Relaxed surfaces of TlW2Ta6Si8N20 (P-6m2)

Miller indices refer to the conventional cell with roughly a = 5.8 Å, c = 15.2 Å. A slab's termination, or an adsorbate's site, needn't be the most stable one. Unless it was free, the lattice is the bulk crystal's, which may come from another functional.

A (20-21) slab (100 N, 40 Si, 30 Ta, 5 Tl and 10 W atoms), relaxed in PBEsol with the first 98 atoms held:
185
Lattice="5.8454 0 0 2.9227 30.5492 0 0 0 30.1116" pbc="T T F"
Si 1.461 3.339 11.744
Si 4.384 3.339 11.744
Si 2.923 18.613 11.743
Si 5.845 18.65 11.75
Ta 5.845 12.607 12.442
Ta 4.387 27.881 12.447
Ta 7.304 27.881 12.447
W 2.923 12.633 12.45
N 5.845 3.72 12.663
N 2.923 3.772 12.662
N 4.375 19.044 12.677
N 7.316 19.044 12.677
Si 1.461 9.559 12.789
Si 4.384 9.559 12.789
Si 2.923 24.834 12.789
Si 5.845 24.797 12.783
Ta 1.464 0.151 12.921
Ta 4.381 0.151 12.921
W 2.923 15.399 12.915
Ta 5.845 15.427 12.916
N 1.484 11.246 13.059
N 4.362 11.246 13.059
N 2.923 26.514 13.098
N 5.845 26.483 13.066
N 2.923 8.849 13.515
N 5.845 8.898 13.534
N 1.464 13.877 13.513
N 4.381 13.877 13.513
N 4.375 24.121 13.53
N 7.316 24.121 13.53
N 2.923 29.151 13.518
N 5.845 29.151 13.515
N 4.362 16.512 13.944
N 7.329 16.512 13.944
Tl 2.923 21.444 13.931
N 5.845 1.231 13.983
N 2.923 1.27 13.963
Si 5.845 2.919 14.24
Si 2.923 2.956 14.246
Si 4.384 18.194 14.24
Si 7.306 18.194 14.24
Ta 1.464 12.187 14.943
Ta 4.381 12.187 14.943
W 2.923 27.489 14.946
Ta 5.845 27.462 14.938
N 1.453 3.35 15.173
N 4.393 3.35 15.173
N 2.923 18.627 15.158
N 5.845 18.575 15.16
Si 2.923 9.103 15.279
Si 5.845 9.14 15.285
Si 4.384 24.414 15.285
Si 7.306 24.414 15.285
Ta 1.464 15.007 15.417
Ta 4.381 15.007 15.417
W 2.923 30.254 15.411
Ta 5.845 30.282 15.412
N 2.923 10.789 15.562
N 5.845 10.82 15.594
N 4.362 26.101 15.556
N 7.329 26.101 15.556
N 1.453 8.427 16.026
N 4.393 8.427 16.026
N 2.923 13.457 16.011
N 5.845 13.457 16.014
N 2.923 23.704 16.011
N 5.845 23.753 16.03
N 4.381 28.732 16.009
N 7.31 28.732 16.009
N 1.439 0.818 16.44
N 4.407 0.818 16.44
Tl 5.845 5.75 16.427
N 2.923 16.125 16.459
N 5.845 16.086 16.479
Si 1.462 2.5 16.736
Si 4.384 2.5 16.736
Si 2.923 17.812 16.742
Si 5.845 17.774 16.736
Ta 2.923 11.768 17.435
W 5.845 11.795 17.442
Ta 4.381 27.042 17.44
Ta 7.31 27.042 17.44
N 2.923 2.881 17.656
N 5.845 2.933 17.654
N 4.393 18.205 17.669
N 7.298 18.205 17.669
Si 1.462 8.72 17.782
Si 4.384 8.72 17.782
Si 2.923 23.958 17.775
Si 5.845 23.995 17.781
Ta 2.923 14.588 17.908
W 5.845 14.56 17.907
Ta 4.381 29.862 17.913
Ta 7.31 29.862 17.913
N 1.439 10.407 18.052
N 4.407 10.407 18.052
N 2.923 25.644 18.059
N 5.845 25.675 18.09
Ta 2.922 13.515 7.423
W 5.845 13.507 7.587
Si 1.491 10.333 7.716
Si 4.353 10.334 7.717
N 1.437 12.122 7.809
N 4.408 12.122 7.809
Ta 2.923 16.232 7.889
W 5.845 16.17 8.03
N 5.845 9.782 8.538
N 1.52 14.722 8.521
N 4.325 14.721 8.521
N 2.922 9.79 8.614
N 4.412 17.409 8.709
N 7.279 17.409 8.709
Si 4.392 19.148 9.172
Si 7.299 19.147 9.172
Tl 2.922 3.213 9.33
Ta 1.471 13.024 9.92
Ta 4.374 13.024 9.921
Ta 2.923 28.353 9.936
W 5.845 28.323 10.116
N 2.923 19.349 10.177
N 5.845 19.395 10.186
Si 4.38 25.171 10.19
Si 7.31 25.171 10.19
Si 2.923 9.954 10.332
Si 5.845 9.953 10.286
N 4.406 26.955 10.334
N 7.285 26.955 10.334
Ta 5.845 0.517 10.388
Ta 4.377 15.866 10.398
Ta 7.314 15.866 10.398
W 2.923 0.407 10.488
N 5.845 11.677 10.542
N 2.923 11.687 10.586
N 1.454 9.33 11.049
N 4.391 9.33 11.049
N 2.923 14.303 11.003
N 5.846 14.306 10.992
N 5.845 24.615 11.048
N 4.318 29.564 11.034
N 7.373 29.564 11.034
N 2.923 24.64 11.068
N 1.471 1.618 11.32
N 4.374 1.618 11.32
N 5.845 16.942 11.444
N 2.923 16.909 11.465
N 2.924 28.355 18.219
N 5.845 28.362 18.157
N 4.402 23.284 18.349
N 7.289 23.284 18.349
N 5.844 7.989 18.373
N 2.923 8.055 18.395
N 1.435 13.088 18.372
N 4.41 13.086 18.374
N 5.841 0.45 18.837
N 2.925 0.358 18.867
N 4.409 15.566 18.981
N 7.282 15.567 18.98
Si 2.913 2.064 19.287
Si 5.861 2.182 19.323
Si 4.388 17.341 19.251
Si 7.303 17.341 19.251
Tl 5.846 21.66 19.685
N 1.497 2.602 20.047
N 4.356 2.611 20.039
Ta 1.441 10.891 20.146
Ta 4.401 10.897 20.143
N 2.923 17.597 20.108
N 5.845 17.612 20.125
Si 5.854 7.739 20.191
Si 2.907 7.852 20.202
Tl 3.208 4.773 20.413
Ta 1.435 13.978 20.441
Ta 4.409 13.979 20.442
N 5.839 9.549 20.527
N 2.92 12.302 20.547
N 1.487 7.067 20.631
N 4.35 7.051 20.616
N 2.923 9.611 20.593
N 5.844 12.303 20.687
N 2.922 14.952 21.322
N 5.845 14.946 21.396
Si 2.922 16.769 21.738
Si 5.845 16.771 21.758
N 4.378 17.066 22.489
N 7.312 17.067 22.489

A (11-20) slab (80 N, 32 Si, 24 Ta, 4 Tl and 8 W atoms), relaxed in PBEsol with the first 74 atoms held:
148
Lattice="10.1246 0 0 0 15.0634 0 0 0 25.152" pbc="T T F"
N 1.687 0 10.373
N 6.746 0 10.373
Ta 0.003 1.43 10.373
W 5.062 1.402 10.373
N 1.687 2.705 10.373
N 6.724 2.67 10.373
Si 1.687 4.416 10.373
Si 6.75 4.378 10.373
N 8.437 4.906 10.373
N 3.385 4.958 10.373
Tl 5.062 7.532 10.373
N 3.385 10.106 10.373
N 8.437 10.157 10.373
Si 1.687 10.648 10.373
Si 6.75 10.686 10.373
N 1.687 12.358 10.373
N 6.724 12.394 10.373
Ta 0.003 13.634 10.373
W 5.062 13.661 10.373
N 4.22 0 11.831
N 9.283 0 11.837
Ta 2.529 1.43 11.831
Ta 7.592 1.43 11.837
N 4.232 2.67 11.812
Si 4.218 4.378 11.834
Si 9.281 4.378 11.834
N 0.839 4.958 11.843
N 5.901 4.958 11.825
N 0.839 10.106 11.843
N 5.901 10.106 11.825
Si 4.218 10.686 11.834
Si 9.281 10.686 11.834
N 4.232 12.394 11.812
Ta 2.529 13.634 11.831
Ta 7.592 13.634 11.837
N 9.294 2.67 11.857
N 9.294 12.394 11.857
N 1.684 0 13.295
N 6.75 0 13.295
W 0 1.402 13.295
Ta 5.066 1.43 13.295
N 1.661 2.67 13.295
N 6.75 2.705 13.295
Si 1.688 4.378 13.295
Si 6.75 4.416 13.295
N 3.375 4.906 13.295
N 8.447 4.958 13.295
Tl 0 7.532 13.295
N 8.447 10.106 13.295
N 3.375 10.157 13.295
Si 6.75 10.648 13.295
Si 1.688 10.686 13.295
N 1.661 12.394 13.295
N 6.75 12.358 13.295
Ta 5.066 13.634 13.295
W 0 13.661 13.295
N 9.294 2.67 14.734
N 0.839 4.958 14.748
N 0.839 10.106 14.748
N 9.294 12.394 14.734
N 4.22 0 14.76
N 9.283 0 14.754
Ta 2.529 1.43 14.76
Ta 7.592 1.43 14.754
N 4.232 2.67 14.779
Si 4.218 4.378 14.756
Si 9.281 4.378 14.757
N 5.901 4.958 14.766
N 5.901 10.106 14.766
Si 4.218 10.686 14.756
Si 9.281 10.686 14.757
N 4.232 12.394 14.779
Ta 2.529 13.634 14.76
Ta 7.592 13.634 14.754
N 1.578 2.581 7.247
Tl 9.402 7.532 7.234
N 1.578 12.483 7.247
N 6.647 2.666 7.264
N 6.647 12.397 7.264
Ta 5.128 1.387 7.501
N 3.343 4.914 7.511
N 3.343 10.149 7.511
Ta 5.128 13.676 7.501
N 1.548 0 7.607
N 6.578 0 7.592
W 0.087 1.311 7.556
N 8.393 5.044 7.555
N 8.393 10.019 7.555
W 0.087 13.753 7.556
Si 1.891 4.172 7.696
Si 6.942 4.254 7.7
Si 6.942 10.809 7.7
Si 1.891 10.891 7.696
N 9.256 2.65 8.816
N 9.256 12.413 8.816
N 4.177 0 8.917
Ta 2.517 1.427 8.886
Ta 7.557 1.427 8.862
N 4.217 2.65 8.897
Si 4.193 4.404 8.858
Si 9.271 4.4 8.866
N 0.83 4.897 8.904
N 5.885 4.919 8.934
N 5.885 10.144 8.934
N 0.83 10.167 8.904
Si 4.193 10.66 8.858
Si 9.271 10.664 8.866
N 4.217 12.414 8.897
Ta 2.517 13.637 8.886
Ta 7.557 13.637 8.862
N 9.209 0 8.951
N 1.639 0 16.24
N 6.687 0 16.227
W 5.034 1.399 16.235
N 3.368 4.89 16.216
N 8.423 4.872 16.199
N 3.368 10.173 16.216
N 8.423 10.191 16.199
W 5.034 13.665 16.235
Ta 10.083 1.426 16.26
N 1.664 2.667 16.298
N 6.694 2.656 16.254
Si 1.66 4.433 16.284
Si 6.737 4.411 16.253
Si 1.66 10.631 16.284
Si 6.737 10.653 16.253
N 1.664 12.397 16.298
N 6.694 12.407 16.254
Ta 10.083 13.637 16.26
Tl 5.157 7.532 16.478
Si 4.438 4.21 17.419
Si 9.489 4.23 17.432
Si 9.489 10.833 17.432
Si 4.438 10.853 17.419
N 9.082 0 17.526
N 4.133 0 17.551
Ta 2.653 1.381 17.631
Ta 7.617 1.397 17.634
N 0.806 4.978 17.617
N 5.868 5.013 17.577
N 0.806 10.086 17.617
N 5.868 10.05 17.577
Ta 2.653 13.683 17.631
Ta 7.617 13.667 17.634
N 4.207 2.607 17.847
N 9.161 2.634 17.844
N 9.161 12.429 17.844
N 4.207 12.456 17.847
